Relaxed structures from a DFT study of an O vacancy near the interface of amorphous Al2O3 on amorphous SiO2

They can include metastable forms and reference structures, such as a clean host or a free molecule. Learned potentials proposed many of the starting structures, and made any amorphous part.

A periodic cell (Al52O147Si35, charge +1, net moment 1 μB), relaxed in r2SCAN:
234
Lattice="11 0 0 0 11 0 0 0 24.3453" pbc="T T T"
Al 2.363 8.415 0.004
Al 5.363 0.995 0.092
Al 2.488 2.89 0.085
O 2.86 6.333 0.153
Si 7.129 7.419 0.228
O 4.166 8.715 0.296
O 1.028 1.947 0.36
Si 8.908 5.159 0.413
O 4.062 2.139 0.468
Al 5.999 4.806 0.558
O 2.341 10.297 0.578
Al 0.83 0.211 0.755
Al 10.509 2.81 0.851
O 7.656 4.353 1.139
O 6.061 6.54 1.143
O 9.46 1.524 1.22
Al 9.859 7.753 1.202
O 8.098 8.304 1.237
Al 3.813 10.021 1.555
O 5.145 0.169 1.695
O 2.623 3.702 1.709
O 9.543 6.041 1.659
O 1.841 7.983 1.652
Al 2.374 6.305 1.882
O 5.433 4.087 2.046
Al 4.157 2.939 2.131
O 10.895 3.562 2.405
O 0.59 10.834 2.511
Al 8.511 1.267 2.605
O 10.508 8.494 2.598
Al 7.43 9.083 2.825
Al 1.244 9.165 2.843
O 7.5 10.829 2.799
Al 5.431 6.775 2.866
O 5.823 8.451 2.944
Al 7.137 4.101 2.983
Al 10.304 5.156 3.014
O 1.202 5.545 2.961
O 7.076 2.265 3.104
Al 1.513 3.674 3.135
O 3.686 6.437 3.126
O 3.06 9.836 3.134
Al 5.917 0.844 3.222
O 4.385 1.948 3.572
O 8.751 4.387 3.732
O 1.613 1.98 3.848
Al 0.303 0.83 3.938
O 6.359 5.608 3.878
O 9.595 1.351 4.021
O 8.405 8.404 4.115
Al 10.196 7.983 4.338
O 2.775 4.039 4.353
O 10.185 6.251 4.38
O 0.963 8.555 4.502
Al 3.837 10.256 4.638
O 5.523 10.803 4.648
Al 3.003 5.731 4.687
Al 3.11 2.293 4.905
Al 9.145 5.174 5.402
Al 9.451 2.333 5.493
O 10.922 3.263 5.526
O 0.227 10.867 5.501
O 2.951 0.487 5.556
O 3.526 8.784 5.601
Al 6.202 5.923 5.683
O 4.373 5.668 5.758
Al 7.89 8.173 5.812
O 7.975 6.359 6.011
Al 1.844 8.318 5.952
O 8.424 3.619 6.135
O 1.977 6.576 6.094
O 6.074 7.723 6.078
O 9.844 8.332 6.245
O 7.924 9.982 6.21
Al 6.457 10.994 6.183
Al 9.677 10.36 6.512
Al 1.596 0.12 6.609
O 6.55 1.627 6.573
O 3.454 2.916 6.572
O 9.483 1.175 6.814
O 10.339 5.484 6.802
Al 4.712 8.482 6.835
O 6.101 4.571 6.929
Al 7.083 3.13 7.133
Al 0.023 3.92 7.115
Al 4.347 4.427 7.14
O 5.441 10.017 7.236
O 1.694 9.46 7.388
O 1.293 1.415 7.747
O 1.613 4.242 7.775
Al 1.885 5.957 7.781
Al 9.875 6.882 7.759
Al 2.611 2.772 8.24
O 3.625 5.912 8.254
O 10.136 10.427 8.265
Al 10.525 1.279 8.359
O 10.153 3.081 8.445
O 0.576 6.892 8.628
O 8.781 8.052 8.645
O 3.898 8.492 8.582
O 4.341 3.454 8.746
O 8.714 5.64 8.78
O 7.281 3.256 8.937
Al 5.769 9.683 8.92
O 6.125 7.824 9.068
Al 2.31 9.238 9.095
Al 8.903 3.969 9.329
Al 8.966 9.651 9.327
Al 4.631 6.819 9.372
Al 7.635 6.876 9.371
O 7.329 10.343 9.392
O 5.041 0.142 9.673
Al 5.723 3.723 9.774
O 2.022 2.67 9.94
O 2.377 10.748 10.002
O 5.919 5.497 10.13
O 10.831 1.056 10.221
Al 6.653 0.711 10.496
Al 0.692 6.65 10.497
O 2.024 7.973 10.487
Al 1.554 1.226 10.83
O 8.256 1.327 10.882
O 9.471 4.13 10.949
O 9.466 9.957 10.947
O 7.706 7.014 11.144
O 10.291 7.43 11.132
Al 3.998 10.872 11.075
Si 9.603 0.516 11.237
O 5.858 2.589 11.162
Al 1.652 3.945 11.199
O 4.317 6.957 11.162
Al 6.044 6.534 11.734
Si 3.142 7.976 11.749
O 5.783 0.033 11.915
O 3.258 4.011 11.863
O 3.837 9.36 11.86
O 2.959 0.925 12.093
O 1.075 5.553 12.057
Si 9.062 7.26 12.125
O 0.873 2.57 12.2
Si 8.983 4.391 12.444
O 7.355 4.238 12.502
O 10.108 0.802 12.741
Si 6.271 3.054 12.711
O 9.223 5.889 12.961
O 2.433 7.476 13.088
O 6.108 7.486 13.166
O 8.609 8.378 13.185
Si 10.73 2.178 13.335
Si 3.527 3.887 13.431
Si 6.024 0.257 13.502
O 9.668 3.373 13.469
O 5.149 3.903 13.521
Si 1.644 6.121 13.53
O 6.728 1.744 13.558
Si 3.131 0.971 13.747
Si 7.172 8.418 13.971
O 6.819 10.013 14.103
O 4.559 0.362 14.165
O 3.04 2.523 14.161
O 2.725 5.094 14.168
O 1.981 0.101 14.45
O 0.476 6.448 14.571
O 0.17 1.87 14.845
O 7.317 7.845 15.453
Si 0.961 0.669 15.593
Si 10.908 6.552 16.098
O 0.022 10.502 16.145
O 9.682 5.524 16.373
O 10.357 8.045 16.382
O 1.812 1.269 16.801
Si 6.893 7.88 17.006
O 1.127 6.212 17.087
O 5.399 7.288 17.175
Si 10.638 9.38 17.25
O 7.005 9.451 17.49
O 1.64 3.706 17.632
O 8.178 1.177 17.657
Si 8.836 5.538 17.773
O 7.768 6.747 17.755
O 3.177 8.276 17.844
O 8.227 4.018 17.952
Si 1.84 2.19 18.113
Si 1.85 5.224 18.134
O 3.416 5.648 18.107
O 9.4 9.906 18.125
Si 4.199 7.072 18.211
Si 7.957 10.604 18.193
O 0.743 9.05 18.36
Si 8.03 2.535 18.613
O 3.275 2.018 18.845
O 9.832 6.04 18.947
Si 2.229 9 18.927
O 0.726 1.659 19.191
O 6.533 2.331 19.233
O 2.719 10.498 19.162
O 1.19 5.304 19.622
O 7.333 10.842 19.679
O 4.682 7.201 19.77
Si 3.343 0.778 19.892
O 9.067 2.444 19.876
O 4.849 0.452 20.238
Si 6.339 1.028 20.199
Si 10.747 5.741 20.247
O 2.342 8.138 20.295
Si 0.788 1.334 20.799
Si 3.661 7.509 21.003
O 9.833 4.693 21.063
O 2.373 1.142 21.162
Si 9.63 3.132 21.245
O 10.937 0.059 21.282
O 0.026 6.859 21.344
O 0.11 2.562 21.593
O 6.596 1.477 21.701
O 3.357 6.199 21.885
O 4.339 8.612 21.976
O 9.862 8.944 22.152
O 8.618 2.853 22.473
Si 10.058 10.491 22.54
Si 0.006 7.87 22.589
O 8.634 0.233 22.703
Si 7.722 1.554 22.842
O 1.506 8.398 22.878
O 2.492 4.054 23.196
Si 3.424 5.357 23.261
Si 5.054 9.147 23.292
O 5.135 10.721 23.32
O 6.469 8.37 23.492
O 4.955 4.907 23.576
O 8.018 6.234 23.872
O 10.524 7.324 24.04
O 10.777 10.502 23.974
O 6.897 1.746 24.217
O 10.023 4.183 24.229

A periodic cell (Al52O147Si35), relaxed in r2SCAN:
234
Lattice="11 0 0 0 11 0 0 0 24.3453" pbc="T T T"
Al 2.379 8.396 0.046
Al 5.351 0.994 0.129
Al 2.494 2.904 0.154
O 2.871 6.33 0.21
Si 7.11 7.391 0.242
O 1.044 1.944 0.369
Si 8.891 5.134 0.41
O 4.184 8.693 0.354
O 4.07 2.154 0.508
Al 5.988 4.788 0.581
O 2.373 10.276 0.599
Al 0.872 0.205 0.746
Al 10.514 2.792 0.849
O 7.642 4.328 1.139
O 9.43 1.522 1.156
O 6.056 6.515 1.176
Al 9.828 7.747 1.221
O 8.069 8.287 1.242
O 9.539 6.02 1.644
Al 3.831 9.995 1.615
O 5.12 0.193 1.738
O 1.85 7.981 1.698
O 2.63 3.675 1.795
Al 2.369 6.3 1.942
O 5.426 4.083 2.077
Al 4.163 2.919 2.195
O 10.909 3.512 2.415
Al 8.493 1.237 2.54
O 0.603 10.863 2.492
O 10.485 8.535 2.584
Al 7.386 9.07 2.83
O 7.478 10.812 2.762
Al 5.423 6.761 2.91
O 5.766 8.454 2.925
Al 1.232 9.189 2.856
Al 7.113 4.087 2.995
Al 10.311 5.124 2.988
O 1.185 5.504 2.963
O 7.079 2.251 3.088
Al 1.51 3.653 3.225
O 3.682 6.404 3.184
O 3.046 9.877 3.179
Al 5.921 0.846 3.259
O 4.413 1.983 3.664
O 8.734 4.365 3.696
Al 0.307 0.86 3.922
O 9.578 1.317 3.943
O 1.664 1.964 3.914
O 6.332 5.591 3.94
O 8.344 8.339 4.083
O 10.141 6.262 4.304
Al 10.167 7.994 4.319
O 2.762 4.035 4.486
O 0.954 8.546 4.483
Al 3.849 10.278 4.683
O 5.534 10.807 4.658
Al 3.043 5.728 4.775
Al 3.155 2.315 5.034
Al 9.105 5.2 5.325
Al 9.365 2.312 5.389
O 10.851 3.239 5.387
O 0.229 10.858 5.436
O 2.99 0.519 5.641
O 3.545 8.782 5.592
Al 6.19 5.929 5.77
Al 7.878 8.192 5.823
O 4.368 5.727 5.893
Al 1.859 8.305 5.921
O 7.977 6.359 6.03
O 1.921 6.558 6.003
O 8.44 3.645 6.116
O 6.089 7.723 6.147
O 7.942 10.017 6.077
Al 6.5 0.032 6.195
O 9.821 8.357 6.154
Al 9.667 10.345 6.431
O 6.577 1.694 6.483
Al 1.565 0.069 6.574
O 9.457 1.167 6.719
O 10.313 5.486 6.693
O 3.494 2.959 6.833
Al 4.725 8.537 6.871
Al 10.809 3.859 6.997
O 6.081 4.567 7.009
Al 7.118 3.158 7.148
O 5.559 10.031 7.225
O 1.656 9.437 7.335
Al 4.316 4.58 7.377
O 1.381 4.173 7.647
Al 1.634 5.896 7.638
O 1.171 1.353 7.683
Al 9.752 6.832 7.696
Al 2.258 2.722 8.151
O 10.043 10.386 8.188
Al 10.417 1.202 8.329
O 3.257 5.842 8.324
O 10.107 3.01 8.398
O 0.419 6.886 8.504
O 8.605 8.023 8.454
O 3.996 8.73 8.482
O 8.814 5.629 8.8
O 7.425 3.25 8.928
Al 2.418 9.283 9.006
Al 5.697 9.665 8.976
O 4.46 3.964 9.164
Al 8.822 9.606 9.225
O 7.302 10.492 9.24
Al 9.027 3.98 9.388
Al 7.62 6.81 9.435
O 5.024 0.187 9.677
O 6.218 8.058 9.656
O 1.956 2.694 9.895
Al 6.058 3.885 9.882
O 2.391 10.77 9.954
Al 3.457 5.244 10.074
O 10.822 0.966 10.161
O 6.372 5.576 10.187
Al 0.759 6.666 10.287
O 2.011 8.021 10.256
Al 6.65 0.74 10.45
Al 1.569 1.186 10.786
O 9.409 9.851 10.835
O 8.29 1.275 10.89
O 9.814 4.123 10.941
O 5.972 2.547 11.089
O 4.155 6.649 11.065
O 7.989 7.132 11.125
Al 4.028 10.782 11.064
Si 9.604 0.395 11.184
Al 5.999 7.125 11.226
Al 1.404 3.95 11.277
O 10.562 7.336 11.316
Si 3.082 7.825 11.529
O 3.233 4.134 11.676
O 3.888 9.166 11.662
O 5.815 10.993 11.897
O 3.03 0.856 12.064
O 0.914 2.349 12.151
Si 9.217 7.227 12.177
O 7.613 4.053 12.33
Si 9.201 4.352 12.437
Si 6.444 3.018 12.616
O 0.892 4.974 12.628
O 10.133 0.632 12.698
O 2.203 7.321 12.771
O 6.124 7.796 12.836
O 9.293 5.834 13.022
Si 10.761 2.006 13.295
O 5.276 3.915 13.292
Si 3.665 3.993 13.268
O 8.736 8.321 13.279
O 9.763 3.24 13.443
Si 6.113 0.268 13.466
O 6.832 1.736 13.522
Si 1.673 5.993 13.579
Si 3.236 1.032 13.692
Si 7.202 8.464 13.832
O 3.122 2.622 13.96
O 3.04 5.233 14.098
O 6.964 10.075 14.088
O 4.659 0.437 14.155
O 2.143 0.156 14.478
O 0.704 6.501 14.749
O 0.178 1.727 14.82
O 7.093 7.79 15.297
Si 1.063 0.627 15.592
Si 10.991 6.558 16.185
O 0.216 10.399 16.159
O 9.811 5.463 16.417
O 10.331 8.015 16.448
O 1.831 1.323 16.807
Si 6.886 7.863 16.884
O 1.148 6.299 17.274
O 5.417 7.291 17.254
Si 10.679 9.359 17.271
O 7.082 9.436 17.361
O 8.163 1.198 17.617
O 7.817 6.742 17.591
O 1.7 3.756 17.659
Si 8.865 5.532 17.744
O 8.219 4.024 17.943
O 3.214 8.322 17.92
Si 1.865 2.231 18.119
O 9.446 9.987 18.084
Si 7.968 10.607 18.109
Si 1.869 5.249 18.244
O 3.43 5.686 18.259
Si 4.227 7.109 18.294
O 0.724 9 18.433
Si 8.02 2.539 18.592
O 3.295 2.017 18.853
O 9.783 6.051 18.982
Si 2.214 8.997 18.986
O 0.742 1.724 19.2
O 6.529 2.316 19.23
O 2.644 10.511 19.242
O 7.302 10.804 19.588
O 1.144 5.239 19.706
Si 3.332 0.791 19.915
O 9.056 2.443 19.862
O 4.713 7.253 19.853
O 4.838 0.426 20.226
Si 6.337 0.987 20.162
Si 10.698 5.733 20.279
O 2.33 8.114 20.342
Si 0.793 1.385 20.803
O 9.757 4.703 21.088
Si 3.654 7.515 21.061
O 2.379 1.211 21.183
Si 9.589 3.135 21.241
O 10.959 0.09 21.264
O 0.003 6.84 21.38
O 0.077 2.589 21.602
O 6.614 1.386 21.674
O 3.357 6.194 21.93
O 4.286 8.63 22.046
O 9.901 8.965 22.129
O 8.569 2.848 22.459
Si 10.094 10.509 22.525
Si 0.005 7.87 22.609
O 8.664 0.232 22.713
Si 7.713 1.525 22.833
O 1.513 8.358 22.924
O 2.473 4.063 23.261
Si 3.417 5.357 23.308
Si 5.046 9.138 23.343
O 5.138 10.709 23.37
O 6.451 8.335 23.497
O 4.948 4.894 23.599
O 7.993 6.208 23.875
O 10.831 10.52 23.945
O 10.481 7.349 24.05
O 6.879 1.732 24.2
O 10.014 4.164 24.229

A periodic cell (Al52O147Si35), relaxed in r2SCAN:
234
Lattice="11 0 0 0 11 0 0 0 24.3453" pbc="T T T"
Al 2.358 8.491 -0.002
Al 5.371 1.035 0.085
Al 2.476 2.915 0.067
O 2.866 6.367 0.156
Si 7.119 7.466 0.214
O 1.003 1.979 0.309
O 4.158 8.784 0.269
O 4.066 2.179 0.436
Si 8.883 5.209 0.405
Al 5.97 4.854 0.552
O 2.327 10.358 0.558
Al 0.793 0.248 0.733
Al 10.485 2.843 0.813
O 7.628 4.392 1.106
O 6.05 6.585 1.126
O 9.461 1.533 1.192
Al 9.846 7.788 1.21
O 8.091 8.356 1.214
Al 3.797 10.074 1.549
O 1.857 8.049 1.645
O 5.131 0.215 1.682
O 2.606 3.702 1.69
O 9.497 6.085 1.659
Al 2.36 6.364 1.873
O 5.41 4.126 2.031
Al 4.144 2.966 2.116
O 10.873 3.577 2.376
O 0.574 10.875 2.49
Al 8.503 1.301 2.581
O 10.51 8.533 2.59
Al 7.413 9.124 2.809
Al 1.238 9.213 2.846
O 7.487 10.868 2.777
O 1.167 5.571 2.882
Al 5.416 6.819 2.86
O 5.802 8.498 2.907
Al 7.122 4.139 2.966
Al 10.29 5.181 2.984
O 7.066 2.304 3.07
Al 1.493 3.706 3.109
O 3.67 6.475 3.119
O 3.049 9.895 3.126
Al 5.907 0.886 3.215
O 4.379 1.99 3.561
O 8.739 4.418 3.695
O 1.611 2.015 3.822
O 6.358 5.647 3.848
Al 0.294 0.875 3.923
O 9.581 1.383 3.995
O 8.391 8.421 4.076
O 2.745 4.085 4.33
O 10.182 6.275 4.348
Al 10.192 8.008 4.326
O 0.965 8.581 4.493
Al 3.832 10.296 4.637
O 5.519 10.841 4.631
Al 3.015 5.763 4.695
Al 3.098 2.339 4.9
Al 9.139 5.192 5.374
O 2.944 0.531 5.538
Al 9.437 2.355 5.479
O 10.909 3.281 5.492
O 0.225 10.907 5.474
O 3.529 8.812 5.577
O 4.397 5.674 5.726
Al 6.21 5.947 5.667
Al 7.883 8.204 5.779
Al 1.847 8.347 5.949
O 7.977 6.389 5.977
O 6.071 7.754 6.022
O 8.402 3.641 6.09
O 1.999 6.602 6.064
Al 6.457 0.025 6.173
O 9.833 8.364 6.193
O 7.923 10.015 6.164
Al 9.672 10.395 6.484
Al 1.59 0.166 6.596
O 6.549 1.66 6.551
O 3.457 2.951 6.557
O 9.472 1.201 6.795
O 10.323 5.495 6.756
Al 4.716 8.501 6.812
O 6.114 4.603 6.915
Al 7.087 3.159 7.132
Al 0.026 3.941 7.086
Al 4.361 4.446 7.134
O 5.451 10.035 7.211
O 1.708 9.513 7.358
O 1.282 1.459 7.728
O 1.618 4.276 7.713
Al 9.883 6.912 7.698
Al 1.898 5.985 7.773
O 3.653 5.937 8.201
O 10.128 10.446 8.227
Al 2.6 2.825 8.264
Al 10.521 1.304 8.357
O 10.143 3.107 8.407
O 0.573 7.001 8.479
O 8.788 8.072 8.589
O 3.922 8.534 8.552
O 4.356 3.468 8.731
O 8.731 5.66 8.752
O 7.286 3.285 8.927
Al 5.742 9.656 8.9
O 6.136 7.79 9.005
Al 2.312 9.289 9.073
Al 8.912 3.994 9.322
Al 7.667 6.902 9.348
Al 8.964 9.662 9.29
Al 4.638 6.813 9.359
O 7.311 10.31 9.369
O 5.02 0.079 9.697
Al 5.722 3.708 9.792
O 2.004 2.758 9.944
O 2.371 10.793 9.991
O 10.819 1.06 10.192
O 5.886 5.481 10.159
Al 0.72 6.583 10.324
O 2.01 8.024 10.387
Al 6.631 0.655 10.514
Al 1.559 1.313 10.838
O 8.245 1.264 10.859
O 9.458 4.117 10.939
O 9.494 9.92 10.903
O 5.86 2.518 11.14
O 7.718 7.033 11.118
O 4.344 7.06 11.12
O 10.347 7.322 11.139
Al 3.957 10.819 11.098
Si 9.611 0.483 11.214
Al 1.587 4.116 11.249
Al 6.043 6.555 11.713
Si 3.052 7.947 11.705
O 3.239 4.093 11.91
O 5.777 10.923 11.923
O 3.659 9.363 11.973
O 3.021 0.975 12.074
Si 9.095 7.218 12.114
O 0.871 2.462 12.17
Si 8.991 4.357 12.444
O 7.357 4.174 12.472
O 0.852 5.048 12.642
O 10.083 0.745 12.732
Si 6.289 2.984 12.694
O 2.299 7.258 12.916
O 9.156 5.86 12.985
O 6.138 7.436 13.188
O 8.633 8.348 13.18
Si 10.726 2.133 13.298
O 9.622 3.288 13.447
Si 6.024 0.2 13.502
O 6.77 1.664 13.515
O 5.167 3.785 13.531
Si 3.542 3.902 13.468
Si 3.141 0.991 13.723
Si 1.642 5.956 13.682
Si 7.203 8.371 13.982
O 6.807 9.957 14.134
O 4.568 0.381 14.172
O 3.003 2.53 14.169
O 2.913 5.137 14.326
O 1.986 0.087 14.399
O 0.157 1.847 14.825
O 0.64 6.54 14.799
Si 0.973 0.655 15.541
O 7.35 7.813 15.481
O 0.012 10.519 16.139
Si 10.985 6.579 16.26
O 9.751 5.543 16.468
O 10.405 8.056 16.576
O 1.87 1.247 16.733
Si 6.928 7.846 17.034
O 5.44 7.22 17.217
O 1.129 6.204 17.326
Si 10.674 9.46 17.315
O 7.043 9.419 17.53
O 8.177 1.173 17.681
O 1.593 3.642 17.705
Si 8.877 5.529 17.84
O 7.819 6.747 17.819
O 3.131 8.095 17.777
O 8.252 4.012 17.965
Si 1.825 2.101 18.083
O 3.45 5.523 18.209
Si 4.214 6.968 18.217
O 9.429 9.957 18.204
Si 7.959 10.604 18.23
Si 1.867 5.133 18.262
O 0.847 9.284 18.395
Si 8.051 2.538 18.624
O 3.23 1.967 18.881
Si 2.337 8.982 18.855
O 3.13 10.366 18.996
O 0.699 1.427 19.072
O 9.836 5.957 19.074
O 6.547 2.368 19.236
O 7.289 10.863 19.698
O 1.21 5.17 19.756
O 4.681 7.204 19.771
Si 3.389 0.685 19.862
O 9.085 2.439 19.895
Si 6.367 1.099 20.244
O 2.353 8.175 20.267
O 4.861 0.615 20.422
Si 10.768 5.643 20.356
Si 0.743 1.18 20.692
Si 3.662 7.547 20.996
O 2.282 0.799 21.061
O 9.843 4.62 21.206
O 10.7 0.1 21.262
Si 9.748 3.035 21.262
O 0.293 2.557 21.399
O 0.081 6.779 21.423
O 6.745 1.607 21.701
O 3.349 6.25 21.891
O 4.344 8.668 21.947
O 9.876 8.873 22.144
O 8.942 2.551 22.579
Si 0.042 7.845 22.615
Si 9.966 10.422 22.554
O 8.472 10.994 22.808
Si 7.792 1.456 22.904
O 1.527 8.43 22.862
O 2.485 4.091 23.187
Si 3.414 5.397 23.259
Si 5.054 9.202 23.267
O 5.164 10.775 23.29
O 6.455 8.405 23.471
O 4.95 4.943 23.553
O 8.02 6.294 23.854
O 10.763 10.507 23.942
O 10.579 7.344 24.085
O 6.928 1.749 24.236
O 10.001 4.24 24.222

A periodic cell (Al52O147Si35, charge +2), relaxed in HSE06:
234
Lattice="11 0 0 0 11 0 0 0 24.3453" pbc="T T T"
Al 2.321 8.432 0.008
Al 5.385 1.006 0.077
Al 2.487 2.871 0.093
O 2.854 6.322 0.179
Si 7.102 7.413 0.28
O 4.119 8.745 0.306
O 1.012 1.95 0.376
Si 8.88 5.15 0.443
O 4.067 2.125 0.478
Al 5.985 4.812 0.597
O 2.271 10.307 0.578
Al 0.755 0.222 0.77
Al 10.498 2.806 0.879
O 7.636 4.357 1.19
O 6.033 6.542 1.196
Al 9.842 7.744 1.2
O 9.499 1.489 1.285
O 8.079 8.28 1.292
Al 3.76 10.082 1.518
O 5.147 0.168 1.69
O 2.626 3.674 1.719
O 9.551 6.031 1.671
O 1.807 7.977 1.654
Al 2.373 6.316 1.895
Al 4.158 2.916 2.139
O 5.425 4.077 2.084
O 10.893 3.568 2.428
O 0.557 10.822 2.531
Al 8.511 1.239 2.641
O 10.483 8.467 2.613
Al 1.214 9.161 2.837
O 7.498 10.8 2.841
Al 5.426 6.754 2.916
Al 7.439 9.05 2.889
Al 7.125 4.081 3.01
Al 10.301 5.152 3.028
O 1.217 5.539 2.985
O 7.074 2.241 3.113
Al 1.521 3.671 3.129
O 5.852 8.406 3.073
O 3.039 9.854 3.108
Al 5.915 0.824 3.222
O 3.676 6.44 3.152
O 4.37 1.92 3.582
O 8.74 4.391 3.755
Al 0.29 0.824 3.949
O 1.598 1.978 3.854
O 6.338 5.582 3.939
O 9.581 1.325 4.064
O 8.411 8.367 4.186
O 2.785 4.029 4.357
O 10.2 6.216 4.424
Al 10.191 7.949 4.354
O 0.941 8.555 4.506
Al 3.822 10.275 4.6
Al 2.993 5.72 4.686
O 5.514 10.79 4.658
Al 3.086 2.287 4.904
Al 9.14 5.137 5.415
O 0.214 10.846 5.516
O 2.942 0.486 5.554
Al 9.472 2.255 5.557
O 10.952 3.159 5.613
O 3.531 8.789 5.555
Al 6.186 5.881 5.732
O 4.335 5.705 5.814
Al 7.915 8.128 5.891
Al 1.856 8.318 5.927
O 7.979 6.303 6.084
O 1.93 6.577 6.097
O 8.469 3.572 6.164
O 7.918 9.937 6.249
Al 6.47 10.963 6.171
O 6.101 7.656 6.295
O 9.827 8.284 6.32
Al 1.585 0.127 6.594
O 6.587 1.581 6.573
O 3.364 2.923 6.586
Al 9.681 10.29 6.551
O 6.048 4.445 6.848
Al 4.692 8.507 6.802
O 9.487 1.094 6.876
O 10.31 5.431 6.862
Al 7.108 3.083 7.119
Al 4.295 4.404 7.135
Al 10.961 3.848 7.178
O 5.425 10.024 7.259
O 1.712 9.461 7.366
Al 1.786 5.917 7.743
O 1.299 1.353 7.808
Al 9.728 6.775 7.836
O 1.518 4.208 7.887
Al 2.571 2.764 8.262
O 3.472 5.842 8.313
O 10.145 10.324 8.31
Al 10.528 1.189 8.401
O 10.135 2.983 8.505
O 3.869 8.361 8.452
O 4.305 3.44 8.739
O 8.567 7.995 8.669
O 0.491 6.722 8.756
O 7.316 3.243 8.922
Al 5.844 9.879 8.934
O 8.745 5.605 8.964
Al 2.396 9.271 9.012
Al 4.575 6.795 9.3
Al 8.891 9.625 9.328
O 7.388 10.573 9.291
Al 8.949 3.895 9.43
O 5.986 5.655 9.494
Al 7.498 6.749 9.502
Al 5.749 3.83 9.625
O 5.083 0.294 9.677
O 6.002 8.186 9.672
O 1.957 2.651 9.981
O 2.479 10.727 10
O 10.874 0.939 10.272
O 1.993 8.048 10.402
Al 6.701 0.92 10.46
Al 0.576 6.873 10.528
Al 1.592 1.137 10.836
O 8.331 1.464 10.861
O 9.774 4.132 10.963
O 9.296 9.985 10.971
O 5.873 2.709 11.065
O 4.289 6.873 11.116
Al 4.108 10.905 11.081
O 10.189 7.549 11.193
Si 9.579 0.522 11.259
Al 1.652 3.771 11.331
O 7.577 7.133 11.264
Al 5.874 7.871 11.5
Si 3.139 7.951 11.607
O 4.101 9.219 11.563
O 3.281 3.954 11.808
O 1.168 5.578 11.773
O 5.898 0.107 11.905
O 3.017 0.854 12.113
Si 8.965 7.307 12.197
O 0.922 2.451 12.292
O 7.542 4.188 12.278
Si 9.128 4.4 12.414
Si 6.335 3.209 12.592
O 10.046 0.796 12.776
O 9.26 5.909 12.931
O 2.355 7.562 12.937
O 6.032 8.285 13.123
O 8.655 8.429 13.289
Si 10.727 2.123 13.402
Si 3.647 3.957 13.356
O 5.252 4.104 13.393
Si 1.652 6.153 13.377
Si 6.153 0.422 13.499
O 6.731 1.935 13.497
O 9.789 3.419 13.494
Si 3.244 1.016 13.765
O 2.753 5.159 13.994
Si 7.253 8.768 14.048
O 4.67 0.371 14.134
O 3.233 2.586 14.117
O 7.149 10.394 14.202
O 0.483 6.407 14.421
O 2.094 0.17 14.476
O 0.171 1.802 14.895
O 7.219 8.001 15.43
Si 1.042 0.651 15.63
Si 10.948 6.514 15.992
O 0.174 10.425 16.136
O 9.718 5.505 16.288
O 10.437 8.013 16.302
O 1.866 1.293 16.82
O 1.195 6.149 16.925
Si 6.881 7.916 17.003
O 5.407 7.307 17.204
Si 10.697 9.324 17.221
O 7.012 9.462 17.529
O 8.21 1.175 17.611
O 7.795 6.742 17.619
O 1.66 3.705 17.657
Si 8.851 5.529 17.683
O 8.238 4.013 17.865
O 3.19 8.281 17.881
O 9.431 9.893 18.019
Si 1.875 2.199 18.143
Si 1.872 5.242 18.077
O 3.436 5.654 18.071
Si 4.209 7.073 18.233
Si 8.003 10.613 18.167
O 0.744 8.973 18.379
Si 8.049 2.54 18.554
O 3.31 2.02 18.86
O 9.819 6.043 18.871
Si 2.231 8.993 18.96
O 0.762 1.655 19.204
O 6.557 2.325 19.179
O 2.682 10.505 19.175
O 1.19 5.418 19.54
O 7.407 10.868 19.66
O 9.095 2.471 19.805
O 4.681 7.166 19.793
Si 3.367 0.767 19.89
Si 6.362 1.023 20.148
O 4.884 0.409 20.162
Si 10.737 5.787 20.18
O 2.366 8.149 20.331
Si 0.823 1.333 20.811
O 9.88 4.699 20.992
Si 3.673 7.491 21.027
O 2.413 1.152 21.167
Si 9.644 3.146 21.182
O 10.995 0.052 21.309
O 10.972 6.899 21.293
O 0.104 2.556 21.573
O 6.575 1.477 21.655
O 3.359 6.19 21.915
O 4.358 8.589 21.998
O 9.833 8.968 22.137
O 8.594 2.894 22.384
Si 10.056 10.507 22.53
Si 10.953 7.872 22.571
O 8.655 0.292 22.651
Si 7.716 1.591 22.774
O 1.454 8.371 22.897
O 2.494 4.044 23.219
Si 3.42 5.349 23.29
Si 5.039 9.149 23.316
O 5.116 10.722 23.332
O 4.948 4.904 23.616
O 6.449 8.381 23.561
O 7.966 6.216 23.92
O 10.442 7.318 24.013
O 10.726 10.495 23.986
O 6.908 1.764 24.164
O 9.966 4.15 24.254
